Relaxed surfaces of CoB (Pnma)

Miller indices refer to the conventional cell with roughly a = 5.2 Å, b = 3.0 Å, c = 3.9 Å. A slab's termination, or an adsorbate's site, needn't be the most stable one. Unless it was free, the lattice is the bulk crystal's, which may come from another functional.

A (210) slab (20 B and 20 Co atoms), relaxed in r2SCAN:
40
Lattice="3.8816 0 0 0 7.9514 0 0 0 22.5783" pbc="T T F"
B 3.364 1.164 7.101
B 2.459 5.139 7.101
Co 3.352 3.241 7.278
Co 2.47 7.217 7.278
Co 1.444 1.605 7.6
B 1.438 3.73 7.58
Co 0.497 5.581 7.6
B 0.503 7.706 7.58
B 2.417 2.822 8.964
B 3.406 6.798 8.964
Co 3.376 0.935 9.136
Co 2.446 4.91 9.136
Co 0.507 3.298 9.544
Co 1.434 7.274 9.544
B 1.443 1.422 9.675
B 0.497 5.398 9.675
B 2.419 0.487 10.941
B 3.403 4.463 10.941
Co 2.429 2.595 11.07
Co 3.394 6.57 11.07
Co 0.488 0.964 11.509
Co 1.453 4.94 11.509
B 0.478 3.072 11.637
B 1.463 7.048 11.637
B 3.384 2.137 12.904
B 2.438 6.113 12.904
Co 2.447 0.261 13.034
Co 3.375 4.237 13.034
Co 1.435 2.624 13.443
Co 0.506 6.6 13.443
B 0.476 0.737 13.614
B 1.465 4.712 13.614
Co 3.385 1.954 14.978
B 2.444 3.804 14.998
Co 2.438 5.93 14.978
B 3.379 7.78 14.998
Co 1.412 0.318 15.3
Co 0.529 4.294 15.3
B 1.423 2.395 15.478
B 0.518 6.371 15.478

A (210) slab with H2O added as an adsorbate (40 B, 40 Co, 2 H and 1 O atoms), relaxed in r2SCAN with the first 40 atoms held:
83
Lattice="7.7632 0 0 0 7.9514 0 0 0 22.5783" pbc="T T F"
B 3.364 1.164 5.851
B 7.245 1.164 5.851
B 2.459 5.139 5.851
B 6.34 5.139 5.851
Co 3.352 3.241 6.028
Co 7.234 3.241 6.028
Co 2.47 7.217 6.028
Co 6.352 7.217 6.028
B 1.438 3.73 6.33
B 5.319 3.73 6.33
B 0.503 7.706 6.33
B 4.385 7.706 6.33
Co 1.444 1.605 6.35
Co 5.325 1.605 6.35
Co 0.497 5.581 6.35
Co 4.379 5.581 6.35
B 2.417 2.822 7.714
B 6.298 2.822 7.714
B 3.406 6.798 7.714
B 7.287 6.798 7.714
Co 3.376 0.935 7.886
Co 7.258 0.935 7.886
Co 2.446 4.91 7.886
Co 6.328 4.91 7.886
Co 0.507 3.298 8.294
Co 4.388 3.298 8.294
Co 1.434 7.274 8.294
Co 5.316 7.274 8.294
B 1.443 1.422 8.425
B 5.325 1.422 8.425
B 0.497 5.398 8.425
B 4.379 5.398 8.425
B 2.419 0.487 9.691
B 6.301 0.487 9.691
B 3.403 4.463 9.691
B 7.285 4.463 9.691
Co 2.429 2.595 9.82
Co 6.31 2.595 9.82
Co 3.394 6.57 9.82
Co 7.275 6.57 9.82
Co 0.482 0.959 10.262
Co 4.373 0.962 10.265
Co 1.453 4.942 10.255
Co 5.335 4.945 10.256
B 0.479 3.071 10.384
B 4.359 3.07 10.38
B 1.462 7.048 10.385
B 5.349 7.056 10.396
B 7.266 2.14 11.648
B 2.437 6.115 11.649
B 3.389 2.136 11.654
B 6.317 6.119 11.65
Co 2.452 0.261 11.782
Co 6.316 0.275 11.831
Co 3.376 4.241 11.771
Co 7.258 4.24 11.776
Co 1.438 2.631 12.189
Co 5.315 2.641 12.18
Co 0.507 6.602 12.191
Co 4.382 6.612 12.2
B 0.48 0.74 12.367
B 4.369 0.745 12.401
B 1.466 4.712 12.358
B 5.343 4.715 12.354
Co 3.387 1.951 13.722
Co 7.26 1.959 13.712
B 2.443 3.796 13.744
B 6.33 3.804 13.744
Co 2.438 5.924 13.724
Co 6.322 5.902 13.717
B 3.383 7.772 13.744
B 7.266 7.769 13.736
Co 0.534 4.285 14.049
Co 4.408 4.274 14.046
Co 1.415 0.318 14.05
Co 5.312 0.264 14.186
B 1.419 2.386 14.233
B 5.305 2.399 14.195
B 4.388 6.329 14.212
B 0.521 6.367 14.231
O 5.546 0.236 16.254
H 6.316 0.803 16.396
H 5.847 7.292 16.453

A (210) slab with NH3 added as an adsorbate (40 B, 40 Co, 3 H and 1 N atoms), relaxed in r2SCAN with the first 40 atoms held:
84
Lattice="7.7632 0 0 0 7.9514 0 0 0 22.5783" pbc="T T F"
B 3.364 1.164 5.851
B 7.245 1.164 5.851
B 2.459 5.139 5.851
B 6.34 5.139 5.851
Co 3.352 3.241 6.028
Co 7.234 3.241 6.028
Co 2.47 7.217 6.028
Co 6.352 7.217 6.028
B 1.438 3.73 6.33
B 5.319 3.73 6.33
B 0.503 7.706 6.33
B 4.385 7.706 6.33
Co 1.444 1.605 6.35
Co 5.325 1.605 6.35
Co 0.497 5.581 6.35
Co 4.379 5.581 6.35
B 2.417 2.822 7.714
B 6.298 2.822 7.714
B 3.406 6.798 7.714
B 7.287 6.798 7.714
Co 3.376 0.935 7.886
Co 7.258 0.935 7.886
Co 2.446 4.91 7.886
Co 6.328 4.91 7.886
Co 0.507 3.298 8.294
Co 4.388 3.298 8.294
Co 1.434 7.274 8.294
Co 5.316 7.274 8.294
B 1.443 1.422 8.425
B 5.325 1.422 8.425
B 0.497 5.398 8.425
B 4.379 5.398 8.425
B 2.419 0.487 9.691
B 6.301 0.487 9.691
B 3.403 4.463 9.691
B 7.285 4.463 9.691
Co 2.429 2.595 9.82
Co 6.31 2.595 9.82
Co 3.394 6.57 9.82
Co 7.275 6.57 9.82
Co 0.493 0.962 10.264
Co 4.362 0.959 10.264
Co 1.454 4.944 10.257
Co 5.334 4.943 10.255
B 0.477 3.07 10.38
B 4.36 3.071 10.385
B 5.343 7.047 10.385
B 1.468 7.056 10.398
B 3.384 2.138 11.649
B 6.318 6.115 11.65
B 7.27 2.136 11.651
B 2.435 6.12 11.651
Co 2.432 0.274 11.841
Co 6.331 0.26 11.776
Co 3.376 4.24 11.775
Co 7.258 4.241 11.77
Co 1.434 2.637 12.18
Co 5.32 2.63 12.191
Co 0.499 6.617 12.201
Co 4.389 6.604 12.196
B 0.483 0.744 12.395
B 4.36 0.737 12.369
B 1.462 4.715 12.356
B 5.349 4.712 12.358
Co 7.272 1.947 13.72
Co 3.383 1.956 13.712
B 2.451 3.803 13.745
B 6.327 3.795 13.744
Co 2.441 5.904 13.716
Co 6.323 5.922 13.725
B 7.268 7.771 13.742
B 3.386 7.769 13.759
Co 5.302 0.318 14.049
Co 0.528 4.27 14.046
Co 4.418 4.285 14.046
Co 1.437 0.26 14.217
B 1.425 2.401 14.191
B 5.306 2.385 14.236
B 0.507 6.324 14.209
B 4.409 6.366 14.236
N 1.487 0.259 16.217
H 2.216 0.883 16.542
H 0.595 0.585 16.573
H 1.667 7.283 16.583

A (210) slab with NH3 added as an adsorbate (40 B, 40 Co, 3 H and 1 N atoms), relaxed in r2SCAN with the first 40 atoms held:
84
Lattice="7.7632 0 0 0 7.9514 0 0 0 22.5783" pbc="T T F"
B 3.364 1.164 5.851
B 7.245 1.164 5.851
B 2.459 5.139 5.851
B 6.34 5.139 5.851
Co 3.352 3.241 6.028
Co 7.234 3.241 6.028
Co 2.47 7.217 6.028
Co 6.352 7.217 6.028
B 1.438 3.73 6.33
B 5.319 3.73 6.33
B 0.503 7.706 6.33
B 4.385 7.706 6.33
Co 1.444 1.605 6.35
Co 5.325 1.605 6.35
Co 0.497 5.581 6.35
Co 4.379 5.581 6.35
B 2.417 2.822 7.714
B 6.298 2.822 7.714
B 3.406 6.798 7.714
B 7.287 6.798 7.714
Co 3.376 0.935 7.886
Co 7.258 0.935 7.886
Co 2.446 4.91 7.886
Co 6.328 4.91 7.886
Co 0.507 3.298 8.294
Co 4.388 3.298 8.294
Co 1.434 7.274 8.294
Co 5.316 7.274 8.294
B 1.443 1.422 8.425
B 5.325 1.422 8.425
B 0.497 5.398 8.425
B 4.379 5.398 8.425
B 2.419 0.487 9.691
B 6.301 0.487 9.691
B 3.403 4.463 9.691
B 7.285 4.463 9.691
Co 2.429 2.595 9.82
Co 6.31 2.595 9.82
Co 3.394 6.57 9.82
Co 7.275 6.57 9.82
Co 0.485 0.968 10.258
Co 4.369 0.969 10.257
Co 1.455 4.941 10.254
Co 5.332 4.942 10.26
B 0.488 3.069 10.4
B 4.36 3.073 10.389
B 1.46 7.049 10.387
B 5.342 7.048 10.386
B 2.44 6.116 11.649
B 3.381 2.14 11.659
B 7.265 2.141 11.661
B 6.319 6.115 11.654
Co 2.452 0.263 11.774
Co 6.325 0.262 11.78
Co 3.374 4.234 11.789
Co 7.253 4.231 11.769
Co 1.431 2.615 12.229
Co 5.319 2.628 12.196
Co 0.503 6.59 12.189
Co 4.386 6.605 12.198
B 1.471 4.707 12.344
B 0.464 0.74 12.353
B 4.358 0.74 12.356
B 5.351 4.716 12.364
Co 3.394 1.965 13.725
Co 7.267 1.971 13.741
B 2.435 3.819 13.726
Co 2.439 5.947 13.729
Co 6.307 5.95 13.735
B 6.322 3.821 13.752
B 3.377 7.799 13.752
B 7.256 7.803 13.757
Co 1.412 0.338 14.007
Co 5.29 0.34 14.048
Co 0.514 4.352 14.004
Co 4.406 4.31 14.053
B 5.304 2.413 14.244
B 0.522 6.408 14.232
B 4.393 6.39 14.24
B 1.437 2.455 14.494
N 1.543 2.535 16.141
H 1.914 3.444 16.417
H 2.167 1.808 16.49
H 0.623 2.406 16.557
